Relaxed structures from a DFT study of interstitial Si at the 30° Shockley partial in Si (Fd-3m)

They can include metastable forms and reference structures, such as a clean host or a free molecule. Learned potentials proposed many of the starting structures, and made any amorphous part.

The defect in the dipole's cell (Si577, charge +1, net moment 1 μB), relaxed in r2SCAN:
577
Lattice="20.5541 -18.8822 0.9265 19.5229 18.8822 -0.7957 0 0 15.3992" pbc="T T T"
Si 11.993 9.026 -0.318
Si 27.567 9.824 -0.265
Si 16.5 5.887 -0.151
Si 25.381 6.671 -0.176
Si 25.362 9.02 -0.185
Si 14.233 9.805 -0.202
Si 14.26 12.172 -0.178
Si 16.55 3.531 -0.086
Si 23.225 3.531 -0.073
Si 23.171 5.883 -0.126
Si 18.725 6.666 -0.124
Si 18.707 9.023 -0.138
Si 20.93 9.806 -0.134
Si 20.94 12.162 -0.105
Si 16.502 12.948 -0.115
Si 23.159 12.948 -0.131
Si 23.194 15.304 -0.065
Si 21.018 2.74 -0.048
Si 16.562 15.307 -0.038
Si 18.802 16.105 -0.016
Si 12.378 -0.411 0.141
Si 18.914 -0.398 0.081
Si 14.55 0.389 0.068
Si 21.119 0.387 0.059
Si 12.422 -2.778 0.266
Si 25.757 -2.747 0.252
Si 28.088 -6.661 0.403
Si 10.288 -6.034 0.436
Si 10.283 -3.726 0.437
Si 30.328 -3.451 0.447
Si 30.325 -5.843 0.506
Si 8.048 -6.726 0.556
Si 5.877 -2.773 0.672
Si 32.6 -2.736 0.83
Si 5.951 -0.392 0.849
Si 3.787 0.41 0.941
Si 39.544 -0.409 1.064
Si 37.351 0.405 1.121
Si 4.066 2.764 1.164
Si 6.334 3.53 1.244
Si 32.82 -0.411 1.333
Si 6.377 5.894 1.319
Si 33.118 3.619 1.446
Si 33.134 5.957 1.484
Si 8.626 6.647 1.518
Si 30.916 2.859 1.641
Si 28.697 6.72 1.61
Si 28.688 9.058 1.632
Si 10.876 9.837 1.58
Si 9.184 -0.624 1.718
Si 10.95 2.693 1.681
Si 13.136 5.878 1.681
Si 26.503 5.897 1.737
Si 15.358 9.027 1.737
Si 24.253 9.8 1.75
Si 13.173 3.515 1.762
Si 26.543 3.544 1.792
Si 19.842 5.881 1.81
Si 15.367 6.666 1.758
Si 22.058 6.664 1.8
Si 22.037 9.017 1.787
Si 17.59 9.807 1.783
Si 24.254 12.148 1.776
Si 17.609 12.166 1.813
Si 19.837 12.952 1.829
Si 28.841 -0.387 1.938
Si 24.478 0.392 1.938
Si 17.679 2.743 1.862
Si 24.346 2.745 1.853
Si 19.896 3.526 1.867
Si 19.888 15.309 1.902
Si 22.113 16.106 1.884
Si 15.596 -0.4 2.041
Si 22.272 -0.401 1.975
Si 11.245 0.367 2.038
Si 17.801 0.391 2.002
Si 17.975 -16.109 2.103
Si 20.2 -15.316 2.083
Si 20.177 -3.534 2.113
Si 15.725 -2.753 2.128
Si 22.395 -2.753 2.118
Si 20.243 -12.958 2.153
Si 15.825 -12.151 2.208
Si 22.473 -12.177 2.169
Si 15.823 -9.802 2.232
Si 22.488 -9.817 2.198
Si 18.04 -9.022 2.194
Si 24.721 -9.04 2.244
Si 18.016 -6.67 2.18
Si 24.708 -6.678 2.222
Si 13.57 -5.904 2.244
Si 20.234 -5.888 2.17
Si 13.527 -3.551 2.193
Si 26.901 -3.529 2.218
Si 26.94 -5.892 2.301
Si 9.169 -2.884 2.329
Si 29.127 -2.712 2.302
Si 30.892 0.608 2.326
Si 29.201 -9.853 2.402
Si 11.387 -9.063 2.35
Si 11.375 -6.725 2.372
Si 31.451 -6.663 2.465
Si 6.942 -5.956 2.5
Si 6.96 -3.617 2.547
Si 33.7 -5.912 2.664
Si 33.752 -3.546 2.744
Si 7.253 0.365 2.699
Si 36.017 -2.777 2.821
Si 2.714 -0.407 2.857
Si 0.523 0.401 2.91
Si 36.294 -0.423 3.042
Si 34.142 0.405 3.168
Si 7.477 2.705 3.152
Si 34.206 2.78 3.321
Si 32.028 6.721 3.429
Si 9.748 3.432 3.537
Si 29.794 3.71 3.539
Si 9.752 5.823 3.477
Si 29.79 6.021 3.54
Si 11.993 9.027 3.533
Si 11.988 6.646 3.578
Si 27.58 9.813 3.583
Si 14.318 2.735 3.728
Si 27.654 2.766 3.713
Si 16.494 5.883 3.7
Si 23.18 5.883 3.722
Si 18.72 6.665 3.727
Si 25.39 6.675 3.67
Si 18.707 9.022 3.711
Si 25.367 9.025 3.664
Si 14.231 9.81 3.65
Si 20.93 9.807 3.715
Si 14.255 12.179 3.676
Si 20.945 12.164 3.743
Si 16.497 12.951 3.741
Si 23.167 12.951 3.717
Si 27.699 0.399 3.834
Si 21.024 2.742 3.8
Si 16.544 3.525 3.767
Si 23.231 3.529 3.775
Si 16.553 15.31 3.82
Si 23.214 15.309 3.781
Si 18.791 16.105 3.841
Si 18.954 -0.396 3.918
Si 25.526 -0.401 3.909
Si 14.438 0.386 3.949
Si 21.158 0.389 3.896
Si 21.281 -16.114 4
Si 16.891 -15.305 4.049
Si 23.522 -15.321 4.024
Si 19.056 -2.749 4.027
Si 12.225 -0.429 4.047
Si 23.577 -12.962 4.097
Si 16.921 -12.949 4.114
Si 19.141 -12.167 4.087
Si 19.147 -9.811 4.115
Si 21.371 -9.031 4.119
Si 21.35 -6.675 4.104
Si 16.903 -5.89 4.106
Si 23.576 -5.898 4.131
Si 16.848 -3.538 4.053
Si 23.524 -3.542 4.065
Si 12.415 -2.774 4.124
Si 25.744 -2.748 4.104
Si 25.819 -12.188 4.162
Si 12.509 -9.829 4.246
Si 25.844 -9.82 4.183
Si 14.714 -9.025 4.166
Si 14.693 -6.677 4.157
Si 28.084 -9.042 4.299
Si 28.092 -6.662 4.252
Si 10.244 -5.914 4.294
Si 10.225 -3.553 4.301
Si 30.344 -3.456 4.289
Si 8.045 -6.723 4.407
Si 30.331 -5.845 4.35
Si 5.917 -2.793 4.515
Si 6.127 -0.431 4.638
Si 32.628 -2.737 4.66
Si 3.917 0.391 4.747
Si 30.931 0.618 4.772
Si 32.983 -0.408 5.045
Si 39.499 -0.409 4.957
Si 37.311 0.4 5.021
Si 4.084 2.755 5.005
Si 6.347 3.519 5.078
Si 6.385 5.887 5.161
Si 33.134 3.622 5.264
Si 33.142 5.958 5.329
Si 30.933 2.877 5.38
Si 8.631 6.644 5.364
Si 10.875 9.839 5.43
Si 10.922 2.679 5.545
Si 13.127 5.867 5.534
Si 28.693 6.726 5.499
Si 28.687 9.062 5.502
Si 13.158 3.5 5.616
Si 26.539 3.549 5.635
Si 26.498 5.901 5.592
Si 15.361 6.658 5.609
Si 22.061 6.664 5.646
Si 15.356 9.022 5.585
Si 22.037 9.016 5.636
Si 17.589 9.803 5.633
Si 24.252 9.798 5.599
Si 24.25 12.146 5.63
Si 28.975 -0.364 5.698
Si 17.684 2.745 5.709
Si 24.342 2.746 5.708
Si 19.899 3.527 5.715
Si 19.845 5.881 5.657
Si 17.612 12.163 5.66
Si 19.841 12.951 5.677
Si 19.895 15.308 5.746
Si 22.123 16.107 5.726
Si 15.631 -0.4 5.846
Si 17.828 0.393 5.824
Si 24.438 0.392 5.826
Si 20.187 -15.315 5.937
Si 22.243 -0.403 5.852
Si 17.96 -16.113 5.958
Si 20.238 -12.958 6.005
Si 22.468 -12.172 6.021
Si 22.487 -9.813 6.048
Si 18.04 -9.022 6.045
Si 18.014 -6.67 6.034
Si 20.231 -5.89 6.022
Si 13.533 -3.554 6.041
Si 20.174 -3.536 5.965
Si 15.731 -2.753 5.97
Si 22.389 -2.754 5.97
Si 11.088 0.348 5.987
Si 15.829 -12.149 6.053
Si 15.824 -9.801 6.082
Si 24.721 -9.034 6.096
Si 24.714 -6.671 6.071
Si 13.576 -5.906 6.086
Si 26.948 -5.882 6.146
Si 26.914 -3.514 6.063
Si 29.15 -2.695 6.134
Si 11.388 -9.065 6.175
Si 11.379 -6.729 6.173
Si 29.201 -9.855 6.251
Si 31.446 -6.661 6.317
Si 9.143 -2.874 6.306
Si 6.936 -5.961 6.356
Si 6.943 -3.623 6.426
Si 33.692 -5.904 6.52
Si 33.736 -3.536 6.6
Si 35.997 -2.769 6.677
Si 2.773 -0.406 6.661
Si 0.579 0.399 6.729
Si 7.088 0.393 6.651
Si 36.172 -0.407 6.931
Si 9.139 -0.622 6.961
Si 33.976 0.42 7.043
Si 7.449 2.723 7.022
Si 34.168 2.783 7.168
Si 9.745 5.828 7.331
Si 32.03 6.723 7.274
Si 9.733 3.44 7.393
Si 29.837 3.572 7.367
Si 29.826 5.926 7.383
Si 11.984 6.647 7.429
Si 11.993 9.026 7.381
Si 27.569 9.821 7.436
Si 16.5 5.887 7.548
Si 25.382 6.673 7.522
Si 25.362 9.021 7.515
Si 14.233 9.806 7.497
Si 14.26 12.173 7.519
Si 27.824 0.421 7.62
Si 14.331 2.735 7.574
Si 27.656 2.769 7.554
Si 16.55 3.531 7.614
Si 23.227 3.531 7.626
Si 23.172 5.883 7.574
Si 18.725 6.666 7.576
Si 18.708 9.022 7.561
Si 20.931 9.805 7.566
Si 20.94 12.162 7.595
Si 23.159 12.948 7.569
Si 16.501 12.95 7.586
Si 23.194 15.304 7.635
Si 25.619 -0.398 7.727
Si 21.019 2.741 7.652
Si 16.559 15.31 7.66
Si 18.801 16.106 7.686
Si 21.29 -16.115 7.842
Si 12.378 -0.411 7.84
Si 18.914 -0.398 7.781
Si 14.551 0.389 7.767
Si 21.119 0.387 7.759
Si 16.867 -15.313 7.901
Si 23.531 -15.323 7.863
Si 23.582 -12.964 7.94
Si 19.134 -12.171 7.938
Si 16.84 -3.536 7.905
Si 23.528 -3.537 7.912
Si 19.048 -2.75 7.879
Si 25.753 -2.747 7.949
Si 16.912 -12.955 7.965
Si 25.824 -12.194 8.006
Si 19.146 -9.814 7.965
Si 25.845 -9.825 8.03
Si 14.708 -9.029 8.016
Si 21.371 -9.031 7.97
Si 14.683 -6.68 8.01
Si 21.354 -6.674 7.953
Si 16.894 -5.889 7.958
Si 23.58 -5.894 7.98
Si 12.422 -2.779 7.966
Si 12.495 -9.813 8.097
Si 28.083 -9.043 8.148
Si 28.086 -6.662 8.101
Si 10.288 -6.035 8.136
Si 10.284 -3.727 8.137
Si 30.325 -3.45 8.141
Si 30.322 -5.842 8.203
Si 8.049 -6.729 8.256
Si 5.878 -2.774 8.371
Si 32.598 -2.731 8.524
Si 5.951 -0.393 8.55
Si 3.787 0.41 8.642
Si 39.542 -0.409 8.777
Si 37.349 0.4 8.83
Si 4.066 2.764 8.863
Si 6.334 3.529 8.943
Si 32.845 -0.394 8.968
Si 6.377 5.894 9.019
Si 33.121 3.616 9.129
Si 33.137 5.955 9.18
Si 8.626 6.646 9.218
Si 30.905 2.907 9.328
Si 28.7 6.715 9.315
Si 28.69 9.055 9.336
Si 10.875 9.835 9.278
Si 9.184 -0.624 9.416
Si 10.95 2.693 9.38
Si 13.136 5.878 9.38
Si 26.503 5.902 9.436
Si 15.358 9.027 9.436
Si 24.253 9.799 9.45
Si 13.173 3.515 9.461
Si 26.547 3.55 9.484
Si 19.842 5.88 9.51
Si 15.367 6.666 9.458
Si 22.059 6.664 9.499
Si 22.038 9.016 9.487
Si 17.59 9.806 9.483
Si 24.254 12.148 9.475
Si 17.609 12.165 9.511
Si 19.838 12.951 9.529
Si 28.809 -0.386 9.621
Si 24.474 0.393 9.637
Si 17.679 2.743 9.562
Si 24.35 2.746 9.552
Si 19.896 3.526 9.566
Si 19.889 15.308 9.601
Si 22.114 16.106 9.584
Si 15.596 -0.4 9.741
Si 22.269 -0.401 9.677
Si 11.245 0.367 9.737
Si 17.801 0.391 9.703
Si 17.966 -16.113 9.797
Si 20.192 -15.318 9.781
Si 20.177 -3.535 9.812
Si 15.725 -2.753 9.828
Si 22.394 -2.753 9.817
Si 30.883 0.622 9.79
Si 20.24 -12.96 9.852
Si 15.825 -12.152 9.905
Si 22.471 -12.178 9.868
Si 15.823 -9.803 9.93
Si 22.486 -9.818 9.897
Si 18.039 -9.023 9.893
Si 24.719 -9.041 9.944
Si 18.016 -6.671 9.88
Si 24.707 -6.679 9.921
Si 13.57 -5.904 9.944
Si 20.233 -5.889 9.87
Si 13.527 -3.551 9.893
Si 26.896 -3.529 9.915
Si 26.938 -5.893 9.999
Si 9.169 -2.884 10.028
Si 29.121 -2.71 9.994
Si 29.2 -9.854 10.101
Si 11.388 -9.063 10.051
Si 11.375 -6.725 10.073
Si 31.449 -6.665 10.162
Si 6.942 -5.957 10.2
Si 6.961 -3.618 10.246
Si 33.698 -5.914 10.362
Si 33.744 -3.549 10.433
Si 7.255 0.365 10.398
Si 36.008 -2.777 10.519
Si 2.718 -0.408 10.561
Si 0.528 0.401 10.613
Si 36.263 -0.42 10.751
Si 34.098 0.41 10.851
Si 7.478 2.705 10.851
Si 34.198 2.784 11.015
Si 32.029 6.717 11.126
Si 9.748 3.432 11.236
Si 9.752 5.823 11.177
Si 11.992 9.027 11.232
Si 29.801 3.699 11.25
Si 29.794 6.014 11.251
Si 11.988 6.646 11.277
Si 14.231 9.809 11.349
Si 27.58 9.813 11.284
Si 14.317 2.735 11.428
Si 27.652 2.777 11.41
Si 16.494 5.882 11.399
Si 23.181 5.883 11.422
Si 18.72 6.664 11.426
Si 25.39 6.676 11.37
Si 18.707 9.021 11.41
Si 25.368 9.026 11.364
Si 20.93 9.806 11.415
Si 14.254 12.178 11.374
Si 20.946 12.163 11.442
Si 16.496 12.948 11.439
Si 23.168 12.95 11.416
Si 27.69 0.415 11.522
Si 21.025 2.742 11.5
Si 16.543 3.525 11.466
Si 23.233 3.53 11.474
Si 16.552 15.307 11.513
Si 23.216 15.308 11.48
Si 18.79 16.105 11.539
Si 18.954 -0.396 11.619
Si 25.521 -0.402 11.61
Si 14.438 0.386 11.648
Si 21.158 0.389 11.598
Si 21.28 -16.114 11.696
Si 16.888 -15.308 11.745
Si 23.522 -15.321 11.722
Si 19.056 -2.749 11.727
Si 12.225 -0.429 11.747
Si 16.918 -12.952 11.812
Si 23.577 -12.962 11.796
Si 19.139 -12.169 11.786
Si 19.146 -9.812 11.815
Si 21.37 -9.032 11.819
Si 21.35 -6.675 11.803
Si 16.903 -5.89 11.806
Si 23.576 -5.898 11.831
Si 16.848 -3.538 11.752
Si 23.522 -3.542 11.764
Si 12.415 -2.774 11.823
Si 25.743 -2.747 11.804
Si 25.819 -12.189 11.861
Si 12.51 -9.832 11.947
Si 25.842 -9.822 11.882
Si 14.714 -9.027 11.865
Si 14.693 -6.678 11.857
Si 28.082 -9.045 11.999
Si 28.086 -6.666 11.951
Si 10.244 -5.913 11.993
Si 30.325 -5.857 12.05
Si 10.225 -3.553 12
Si 30.323 -3.47 11.985
Si 8.045 -6.723 12.107
Si 5.918 -2.793 12.214
Si 30.861 0.598 12.209
Si 6.131 -0.431 12.337
Si 32.604 -2.779 12.358
Si 3.923 0.391 12.446
Si 32.915 -0.453 12.74
Si 39.497 -0.41 12.657
Si 37.307 0.406 12.712
Si 4.085 2.755 12.703
Si 6.347 3.519 12.777
Si 6.385 5.887 12.86
Si 33.139 3.607 12.968
Si 33.134 5.95 13.03
Si 30.948 2.815 13.109
Si 8.631 6.644 13.063
Si 10.874 9.836 13.13
Si 10.922 2.68 13.245
Si 13.127 5.867 13.233
Si 28.693 6.725 13.202
Si 28.688 9.062 13.203
Si 13.158 3.5 13.316
Si 26.538 3.55 13.337
Si 26.498 5.902 13.292
Si 15.361 6.658 13.308
Si 22.06 6.664 13.346
Si 15.356 9.021 13.284
Si 22.037 9.016 13.335
Si 17.589 9.802 13.332
Si 24.252 9.797 13.299
Si 24.25 12.145 13.33
Si 28.99 -0.367 13.388
Si 17.684 2.745 13.408
Si 24.342 2.746 13.408
Si 19.899 3.527 13.414
Si 19.844 5.881 13.357
Si 17.613 12.162 13.359
Si 19.842 12.95 13.375
Si 19.896 15.307 13.444
Si 22.123 16.107 13.424
Si 15.631 -0.4 13.546
Si 17.827 0.393 13.524
Si 24.443 0.393 13.53
Si 20.191 -15.314 13.635
Si 22.246 -0.403 13.553
Si 17.963 -16.107 13.655
Si 20.239 -12.956 13.704
Si 22.469 -12.171 13.721
Si 22.489 -9.811 13.747
Si 18.038 -9.025 13.745
Si 18.013 -6.672 13.734
Si 20.23 -5.891 13.722
Si 13.533 -3.555 13.741
Si 20.174 -3.536 13.665
Si 15.73 -2.754 13.67
Si 22.39 -2.755 13.67
Si 11.088 0.348 13.687
Si 15.824 -12.155 13.752
Si 15.821 -9.805 13.781
Si 24.723 -9.032 13.795
Si 24.716 -6.668 13.771
Si 13.576 -5.907 13.786
Si 26.951 -5.878 13.847
Si 26.916 -3.508 13.762
Si 29.158 -2.698 13.841
Si 11.388 -9.066 13.875
Si 11.379 -6.729 13.873
Si 29.2 -9.856 13.951
Si 31.443 -6.664 14.018
Si 9.143 -2.873 14.006
Si 6.936 -5.959 14.055
Si 6.943 -3.622 14.125
Si 33.691 -5.912 14.221
Si 33.731 -3.544 14.303
Si 35.994 -2.785 14.374
Si 2.777 -0.406 14.357
Si 0.584 0.4 14.423
Si 7.09 0.394 14.351
Si 36.178 -0.426 14.614
Si 31.473 0.469 14.645
Si 9.14 -0.621 14.662
Si 7.449 2.723 14.722
Si 33.992 0.487 14.79
Si 34.199 2.837 14.89
Si 9.745 5.828 15.031
Si 32.027 6.721 14.976
Si 9.733 3.441 15.093
Si 29.834 3.556 15.088
Si 29.826 5.918 15.083
Si 11.984 6.647 15.129
Si 27.844 0.423 15.333
Si 14.33 2.736 15.274
Si 27.65 2.768 15.257
Si 25.631 -0.398 15.428
Si 21.292 -16.114 15.54
Si 16.9 -15.288 15.604
Si 23.533 -15.323 15.562
Si 23.583 -12.963 15.64
Si 19.143 -12.161 15.638
Si 16.84 -3.536 15.604
Si 23.531 -3.535 15.613
Si 19.048 -2.75 15.578
Si 16.921 -12.936 15.666
Si 25.825 -12.193 15.705
Si 19.151 -9.806 15.665
Si 25.845 -9.824 15.73
Si 14.708 -9.03 15.716
Si 21.375 -9.027 15.669
Si 14.682 -6.681 15.709
Si 21.356 -6.671 15.652
Si 16.893 -5.89 15.657
Si 23.583 -5.892 15.68
Si 12.494 -9.815 15.796
Si 28.084 -9.042 15.848
